Relaxed structures from a DFT study of the fcc Rh(111) / Si-terminated fluorite NiSi2(111) junction

They can include metastable forms and reference structures, such as a clean host or a free molecule. Learned potentials proposed many of the starting structures, and made any amorphous part.

One of the parted halves (65 Rh atoms), relaxed in r2SCAN with the first 26 atoms held:
65
Lattice="9.8832 0 0 -4.9416 8.5591 0 0 0 36" pbc="T T F"
Rh 5.702 0.219 6.5
Rh 3.041 0.878 6.5
Rh 0.38 1.536 6.5
Rh 7.602 2.195 6.5
Rh 4.942 2.853 6.5
Rh 2.281 3.511 6.5
Rh -0.38 4.17 6.5
Rh 6.842 4.828 6.5
Rh 4.181 5.487 6.5
Rh 1.52 6.145 6.5
Rh -1.14 6.803 6.5
Rh -3.801 7.462 6.5
Rh 3.421 8.12 6.5
Rh 1.52 0.439 8.671
Rh 8.743 1.097 8.671
Rh 6.082 1.756 8.671
Rh 3.421 2.414 8.671
Rh 0.76 3.072 8.671
Rh -1.901 3.731 8.671
Rh 5.322 4.389 8.671
Rh 2.661 5.048 8.671
Rh 0 5.706 8.671
Rh -2.661 6.364 8.671
Rh 4.561 7.023 8.671
Rh 1.901 7.681 8.671
Rh -0.76 8.34 8.671
Rh 9.882 0 10.831
Rh 7.221 0.659 10.83
Rh 4.561 1.317 10.83
Rh 1.899 1.975 10.83
Rh -0.762 2.634 10.83
Rh 6.461 3.292 10.83
Rh 3.8 3.95 10.83
Rh 1.139 4.609 10.83
Rh -1.521 5.267 10.83
Rh 5.7 5.926 10.831
Rh 3.04 6.583 10.831
Rh 0.379 7.243 10.831
Rh -2.282 7.9 10.83
Rh 5.699 0.22 12.997
Rh 3.038 0.878 12.997
Rh 0.378 1.535 12.997
Rh 7.599 2.195 12.998
Rh 4.94 2.853 12.997
Rh 2.278 3.511 12.998
Rh -0.383 4.17 12.997
Rh 6.84 4.828 12.997
Rh 4.18 5.486 12.998
Rh 1.518 6.145 12.998
Rh -1.143 6.804 12.997
Rh -3.805 7.462 12.998
Rh 3.419 8.119 12.997
Rh 1.516 0.438 15.117
Rh 8.74 1.096 15.118
Rh 6.078 1.754 15.117
Rh 3.418 2.414 15.118
Rh 0.755 3.071 15.116
Rh -1.904 3.732 15.118
Rh 5.318 4.388 15.117
Rh 2.657 5.047 15.117
Rh -0.004 5.704 15.117
Rh -2.664 6.364 15.117
Rh 4.558 7.02 15.119
Rh 1.897 7.68 15.118
Rh -0.763 8.339 15.118

One of the parted halves (65 Rh atoms, net moment 16.9 μB), relaxed in r2SCAN with the first 26 atoms held:
65
Lattice="9.8832 0 0 -4.9416 8.5591 0 0 0 36" pbc="T T F"
Rh 5.702 0.219 6.5
Rh 3.041 0.878 6.5
Rh 0.38 1.536 6.5
Rh 7.602 2.195 6.5
Rh 4.942 2.853 6.5
Rh 2.281 3.511 6.5
Rh -0.38 4.17 6.5
Rh 6.842 4.828 6.5
Rh 4.181 5.487 6.5
Rh 1.52 6.145 6.5
Rh -1.14 6.803 6.5
Rh -3.801 7.462 6.5
Rh 3.421 8.12 6.5
Rh 1.52 0.439 8.671
Rh 8.743 1.097 8.671
Rh 6.082 1.756 8.671
Rh 3.421 2.414 8.671
Rh 0.76 3.072 8.671
Rh -1.901 3.731 8.671
Rh 5.322 4.389 8.671
Rh 2.661 5.048 8.671
Rh 0 5.706 8.671
Rh -2.661 6.364 8.671
Rh 4.561 7.023 8.671
Rh 1.901 7.681 8.671
Rh -0.76 8.34 8.671
Rh 0 -0.001 10.833
Rh 7.222 0.658 10.832
Rh 4.562 1.317 10.832
Rh 1.901 1.975 10.832
Rh -0.761 2.633 10.832
Rh 6.462 3.291 10.832
Rh 3.802 3.95 10.832
Rh 1.141 4.609 10.832
Rh -1.52 5.266 10.832
Rh 5.702 5.926 10.833
Rh 3.041 6.584 10.832
Rh 0.38 7.243 10.832
Rh -2.281 7.9 10.832
Rh 5.701 0.219 12.998
Rh 3.041 0.878 12.998
Rh 0.38 1.535 12.998
Rh 7.602 2.195 12.998
Rh 4.942 2.853 12.998
Rh 2.281 3.511 12.998
Rh -0.38 4.169 12.998
Rh 6.841 4.827 12.998
Rh 4.181 5.486 12.998
Rh 1.52 6.144 12.998
Rh -1.141 6.803 12.998
Rh -3.802 7.461 12.998
Rh 3.421 8.12 12.998
Rh 1.518 0.437 15.122
Rh 8.741 1.096 15.123
Rh 6.08 1.754 15.122
Rh 3.419 2.413 15.122
Rh 0.758 3.071 15.122
Rh -1.903 3.73 15.123
Rh 5.319 4.387 15.122
Rh 2.658 5.046 15.122
Rh -0.002 5.704 15.122
Rh -2.663 6.363 15.122
Rh 4.56 7.021 15.123
Rh 1.898 7.679 15.122
Rh -0.763 8.338 15.123

One of the parted halves (28 Ni and 56 Si atoms), relaxed in r2SCAN with the first 42 atoms held:
84
Lattice="9.8832 0 0 -4.9416 8.5591 0 0 0 36" pbc="T T F"
Si 6.033 0.717 23.393
Si 2.504 1.94 23.393
Si -1.026 3.163 23.393
Si 5.328 4.385 23.393
Si 1.798 5.608 23.393
Si -1.732 6.831 23.393
Si 4.622 8.054 23.393
Ni 3.916 0.31 24.208
Ni 0.386 1.532 24.208
Ni 6.739 2.755 24.208
Ni 3.21 3.978 24.208
Ni -0.32 5.201 24.208
Ni 6.033 6.423 24.208
Ni 2.504 7.646 24.208
Si 8.151 1.125 25.023
Si 4.622 2.348 25.023
Si 1.092 3.57 25.023
Si -2.438 4.793 25.023
Si 3.916 6.016 25.023
Si 0.386 7.238 25.023
Si -3.144 8.461 25.023
Si 3.916 0.31 26.548
Si 0.386 1.532 26.548
Si 6.739 2.755 26.548
Si 3.21 3.978 26.548
Si -0.32 5.201 26.548
Si 6.033 6.423 26.548
Si 2.504 7.646 26.548
Ni 8.151 1.125 27.363
Ni 4.622 2.348 27.363
Ni 1.092 3.57 27.363
Ni -2.438 4.793 27.363
Ni 3.916 6.016 27.363
Ni 0.386 7.238 27.363
Ni -3.144 8.461 27.363
Si 6.033 0.717 28.178
Si 2.504 1.94 28.178
Si -1.026 3.163 28.178
Si 5.328 4.385 28.178
Si 1.798 5.608 28.178
Si -1.732 6.831 28.178
Si 4.622 8.054 28.178
Si 3.921 0.303 17.23
Si 0.391 1.525 17.23
Si 6.745 2.748 17.231
Si 3.215 3.971 17.23
Si -0.314 5.194 17.23
Si 6.039 6.416 17.23
Si 2.51 7.639 17.23
Ni 8.157 1.117 17.963
Ni 4.627 2.34 17.963
Ni 1.098 3.563 17.963
Ni -2.432 4.785 17.963
Ni 3.922 6.008 17.963
Ni 0.392 7.231 17.963
Ni -3.138 8.453 17.963
Si 6.039 0.71 18.694
Si 2.509 1.932 18.694
Si -1.02 3.155 18.694
Si 5.333 4.377 18.694
Si 1.804 5.601 18.694
Si -1.726 6.823 18.694
Si 4.627 8.046 18.694
Si 8.155 1.118 20.248
Si 4.625 2.341 20.248
Si 1.095 3.564 20.248
Si -2.434 4.787 20.247
Si 3.919 6.009 20.248
Si 0.389 7.232 20.248
Si -3.14 8.455 20.248
Ni 6.036 0.712 21.065
Ni 2.506 1.934 21.065
Ni -1.023 3.157 21.065
Ni 5.33 4.38 21.065
Ni 1.801 5.603 21.065
Ni -1.729 6.825 21.065
Ni 4.624 8.048 21.065
Si 3.918 0.305 21.872
Si 0.388 1.528 21.873
Si 6.742 2.75 21.873
Si 3.212 3.973 21.872
Si -0.317 5.196 21.873
Si 6.036 6.418 21.873
Si 2.506 7.641 21.873
